Relaxed structures from a DFT study of N(CH3)3 adsorbed on Ni-terminated δ-Ni2Si(100) (axes b < a < c)

They can include metastable forms and reference structures, such as a clean host or a free molecule. Learned potentials proposed many of the starting structures, and made any amorphous part.

A slab (C3H9NNi48Si24), relaxed in rev-vdW-DF2 with the first 32 atoms held:
85
Lattice="10.2355 0 0 -0.551 10.2207 0 0 0 22.5" pbc="T T F"
Ni 0.311 1.679 6
Ni 7.85 4.234 6
Ni 5.154 6.789 6
Ni 2.457 9.344 6
Ni 4.737 0.949 6.646
Ni 2.041 3.504 6.646
Ni 9.58 6.059 6.646
Ni 6.883 8.614 6.646
Si 9.008 0.055 6.872
Si 6.311 2.61 6.872
Si 3.615 5.165 6.872
Si 0.918 7.72 6.872
Si 2.542 1.332 7.232
Si -0.155 3.887 7.232
Si 7.384 6.443 7.232
Si 4.687 8.998 7.232
Ni 8.507 2.226 7.459
Ni 5.81 4.782 7.459
Ni 3.114 7.337 7.459
Ni 0.417 9.892 7.459
Ni 6.777 0.401 8.104
Ni 4.081 2.956 8.104
Ni 1.384 5.511 8.104
Ni 8.923 8.067 8.104
Ni 0.762 2.154 8.508
Ni 8.3 4.709 8.508
Ni 5.604 7.264 8.508
Ni 2.907 9.819 8.508
Ni 9.268 0.329 9.154
Ni 6.571 2.884 9.154
Ni 3.874 5.439 9.154
Ni 1.178 7.994 9.154
Si 4.995 1.225 9.349
Si 2.303 3.776 9.349
Si 9.843 6.329 9.325
Si 7.138 8.892 9.325
Si 8.733 2.465 9.788
Si 6.035 5.019 9.793
Si 3.34 7.575 9.788
Si 0.637 10.124 9.789
Ni 2.773 1.576 9.931
Ni 0.082 4.131 9.924
Ni 7.619 6.69 9.903
Ni 4.918 9.247 9.923
Ni 7.19 0.848 10.531
Ni 4.5 3.399 10.54
Ni 1.808 5.948 10.531
Ni 9.323 8.488 10.593
Ni 0.349 1.724 11.039
Ni 7.888 4.267 11.05
Ni 5.185 6.828 11.05
Ni 2.501 9.384 11.039
Ni 9.554 6.036 11.548
Ni 6.861 8.587 11.547
Ni 4.716 0.929 11.58
Ni 2.022 3.482 11.58
Ni 8.48 2.188 12.223
Ni 5.785 4.754 12.224
Si 7.374 6.43 12.211
Ni 3.076 7.308 12.223
Si 0.835 7.649 12.23
Ni 0.399 9.873 12.197
Si 8.39 10.189 12.228
Si 2.529 1.319 12.265
Si 6.243 2.539 12.301
Si -0.176 3.869 12.252
Si 3.548 5.094 12.3
Si 4.67 8.976 12.252
Ni 6.745 0.354 12.883
Ni 4.044 2.918 12.91
Ni 1.34 5.476 12.883
Ni 8.883 8.027 13.005
N 8.802 7.951 15.041
H 8.584 5.843 15.104
H 6.748 7.423 15.101
H 0.032 6.428 15.184
H 7.075 9.175 15.152
H 0.485 8.815 15.296
H 9.367 9.978 15.294
C 9.239 6.618 15.522
C 7.416 8.192 15.51
C 9.689 8.984 15.631
H 9.201 6.582 16.627
H 7.379 8.167 16.615
H 9.644 8.935 16.735

A slab (C3H9NNi48Si24), relaxed in rev-vdW-DF2 with the first 32 atoms held:
85
Lattice="10.2355 0 0 -0.551 10.2207 0 0 0 22.5" pbc="T T F"
Ni 0.311 1.679 6
Ni 7.85 4.234 6
Ni 5.154 6.789 6
Ni 2.457 9.344 6
Ni 4.737 0.949 6.646
Ni 2.041 3.504 6.646
Ni 9.58 6.059 6.646
Ni 6.883 8.614 6.646
Si 9.008 0.055 6.872
Si 6.311 2.61 6.872
Si 3.615 5.165 6.872
Si 0.918 7.72 6.872
Si 2.542 1.332 7.232
Si -0.155 3.887 7.232
Si 7.384 6.443 7.232
Si 4.687 8.998 7.232
Ni 8.507 2.226 7.459
Ni 5.81 4.782 7.459
Ni 3.114 7.337 7.459
Ni 0.417 9.892 7.459
Ni 6.777 0.401 8.104
Ni 4.081 2.956 8.104
Ni 1.384 5.511 8.104
Ni 8.923 8.067 8.104
Ni 0.762 2.154 8.508
Ni 8.3 4.709 8.508
Ni 5.604 7.264 8.508
Ni 2.907 9.819 8.508
Ni 9.268 0.329 9.154
Ni 6.571 2.884 9.154
Ni 3.874 5.439 9.154
Ni 1.178 7.994 9.154
Si 4.999 1.221 9.349
Si 2.304 3.774 9.325
Si 9.835 6.337 9.325
Si 7.14 8.891 9.348
Si 8.731 2.463 9.793
Si 6.036 5.02 9.788
Si 3.334 7.569 9.789
Si 0.643 10.131 9.788
Ni 2.778 1.576 9.923
Ni 0.08 4.135 9.903
Ni 7.615 6.692 9.924
Ni 4.919 9.242 9.931
Ni 7.196 0.843 10.54
Ni 4.505 3.392 10.531
Ni 9.336 8.513 10.531
Ni 1.784 5.933 10.594
Ni 7.881 4.274 11.05
Ni 5.197 6.829 11.039
Ni 2.495 9.39 11.039
Ni 0.349 1.712 11.05
Ni 2.014 3.48 11.547
Ni 9.558 6.032 11.548
Ni 4.719 0.926 11.58
Ni 6.862 8.595 11.579
Ni 8.48 2.199 12.224
Si -0.167 3.876 12.211
Ni 5.773 4.752 12.223
Si 3.532 5.093 12.228
Ni 3.095 7.317 12.198
Si 0.852 7.633 12.232
Ni 0.39 9.853 12.223
Si 2.52 1.313 12.252
Si 6.244 2.538 12.301
Si 7.367 6.421 12.252
Si 4.675 8.984 12.265
Si 8.389 10.205 12.3
Ni 6.741 0.363 12.909
Ni 4.035 2.921 12.883
Ni 8.89 8.02 12.883
Ni 1.346 5.469 13.006
N 1.276 5.378 15.042
H 0.81 3.31 15.1
H 2.551 3.689 15.146
H 9.411 5.096 15.105
H -0.292 6.796 15.191
H 3.284 6.004 15.296
H 2.081 7.322 15.299
C 1.56 3.999 15.507
C -0.07 5.772 15.525
C 2.282 6.296 15.632
H 1.54 3.96 16.613
H -0.104 5.729 16.63
H 2.234 6.248 16.737

A slab (C3H9NNi48Si24), relaxed in rev-vdW-DF2 with the first 32 atoms held:
85
Lattice="10.2355 0 0 -0.551 10.2207 0 0 0 22.5" pbc="T T F"
Ni 0.311 1.679 6
Ni 7.85 4.234 6
Ni 5.154 6.789 6
Ni 2.457 9.344 6
Ni 4.737 0.949 6.646
Ni 2.041 3.504 6.646
Ni 9.58 6.059 6.646
Ni 6.883 8.614 6.646
Si 9.008 0.055 6.872
Si 6.311 2.61 6.872
Si 3.615 5.165 6.872
Si 0.918 7.72 6.872
Si 2.542 1.332 7.232
Si -0.155 3.887 7.232
Si 7.384 6.443 7.232
Si 4.687 8.998 7.232
Ni 8.507 2.226 7.459
Ni 5.81 4.782 7.459
Ni 3.114 7.337 7.459
Ni 0.417 9.892 7.459
Ni 6.777 0.401 8.104
Ni 4.081 2.956 8.104
Ni 1.384 5.511 8.104
Ni 8.923 8.067 8.104
Ni 0.762 2.154 8.508
Ni 8.3 4.709 8.508
Ni 5.604 7.264 8.508
Ni 2.907 9.819 8.508
Ni 9.268 0.329 9.154
Ni 6.571 2.884 9.154
Ni 3.874 5.439 9.154
Ni 1.178 7.994 9.154
Si 4.993 1.227 9.326
Si 2.298 3.78 9.349
Si 9.842 6.331 9.348
Si 7.146 8.884 9.324
Si 8.727 2.459 9.789
Si 6.036 5.02 9.788
Si 3.338 7.574 9.793
Si 0.643 10.13 9.788
Ni 2.773 1.581 9.924
Ni 0.077 4.131 9.931
Ni 7.62 6.686 9.923
Ni 4.922 9.245 9.903
Ni 4.494 3.403 10.531
Ni 1.803 5.954 10.54
Ni 9.347 8.503 10.53
Ni 7.177 0.823 10.593
Ni 0.355 1.719 11.039
Ni 7.888 4.28 11.039
Ni 2.489 9.384 11.049
Ni 5.191 6.822 11.05
Ni 4.716 0.922 11.549
Ni 6.857 8.59 11.546
Ni 2.019 3.484 11.58
Ni 9.561 6.037 11.579
Ni 8.489 2.207 12.198
Si 6.245 2.522 12.234
Ni 5.784 4.742 12.223
Ni 3.087 7.31 12.224
Si 4.676 8.986 12.21
Ni 0.38 9.862 12.223
Si 8.375 10.204 12.226
Si 2.525 1.31 12.253
Si -0.168 3.874 12.265
Si 3.547 5.094 12.3
Si 7.363 6.423 12.252
Si 0.851 7.648 12.301
Ni 4.048 2.91 12.883
Ni 1.348 5.473 12.909
Ni 8.877 8.031 12.882
Ni 6.74 0.357 13.005
N 6.675 0.259 15.041
H 5.694 8.403 15.091
H 7.429 8.812 15.14
H 4.029 10.161 15.108
H 5.084 1.65 15.194
H 8.674 0.917 15.292
H 7.449 2.215 15.303
C 5.324 0.63 15.527
C 6.432 9.104 15.502
C 7.667 1.191 15.632
H 5.293 0.584 16.632
H 6.412 9.061 16.607
H 7.622 1.139 16.737

A slab (C3H9NNi48Si24), relaxed in rev-vdW-DF2 with the first 32 atoms held:
85
Lattice="10.2355 0 0 -0.551 10.2207 0 0 0 22.5" pbc="T T F"
Ni 0.311 1.679 6
Ni 7.85 4.234 6
Ni 5.154 6.789 6
Ni 2.457 9.344 6
Ni 4.737 0.949 6.646
Ni 2.041 3.504 6.646
Ni 9.58 6.059 6.646
Ni 6.883 8.614 6.646
Si 9.008 0.055 6.872
Si 6.311 2.61 6.872
Si 3.615 5.165 6.872
Si 0.918 7.72 6.872
Si 2.542 1.332 7.232
Si -0.155 3.887 7.232
Si 7.384 6.443 7.232
Si 4.687 8.998 7.232
Ni 8.507 2.226 7.459
Ni 5.81 4.782 7.459
Ni 3.114 7.337 7.459
Ni 0.417 9.892 7.459
Ni 6.777 0.401 8.104
Ni 4.081 2.956 8.104
Ni 1.384 5.511 8.104
Ni 8.923 8.067 8.104
Ni 0.762 2.154 8.508
Ni 8.3 4.709 8.508
Ni 5.604 7.264 8.508
Ni 2.907 9.819 8.508
Ni 9.268 0.329 9.154
Ni 6.571 2.884 9.154
Ni 3.874 5.439 9.154
Ni 1.178 7.994 9.154
Si 5.001 1.219 9.325
Si 2.296 3.782 9.325
Si 9.837 6.335 9.348
Si 7.145 8.886 9.349
Si 8.733 2.465 9.788
Si 6.03 5.014 9.789
Si 3.339 7.576 9.788
Si 0.642 10.129 9.793
Ni 2.776 1.58 9.903
Ni 0.076 4.136 9.923
Ni 7.615 6.687 9.931
Ni 4.924 9.241 9.923
Ni 7.201 0.837 10.531
Ni 1.797 5.958 10.531
Ni 9.342 8.509 10.54
Ni 4.48 3.378 10.593
Ni 0.342 1.719 11.05
Ni 7.894 4.274 11.039
Ni 5.191 6.835 11.039
Ni 2.494 9.377 11.05
Ni 4.711 0.925 11.548
Ni 2.019 3.477 11.548
Ni 9.558 6.04 11.579
Ni 6.864 8.592 11.58
Si 2.53 1.321 12.211
Ni 8.469 2.197 12.223
Si 6.228 2.538 12.229
Ni 5.792 4.762 12.198
Si 3.548 5.079 12.23
Ni 3.086 7.298 12.223
Ni 0.391 9.865 12.224
Si -0.172 3.865 12.252
Si 7.371 6.429 12.265
Si 0.85 7.65 12.3
Si 4.666 8.979 12.252
Si 8.389 10.204 12.301
Ni 6.732 0.365 12.883
Ni 1.351 5.465 12.883
Ni 8.886 8.028 12.909
Ni 4.041 2.914 13.006
N 3.965 2.828 15.041
H 3.563 0.747 15.1
H 1.874 2.482 15.1
H 5.292 1.18 15.156
H 2.354 4.198 15.179
H 5.953 3.518 15.297
H 4.709 4.796 15.299
C 4.29 1.46 15.511
C 2.607 3.183 15.519
C 4.941 3.777 15.633
H 4.264 1.422 16.616
H 2.572 3.144 16.624
H 4.893 3.729 16.738
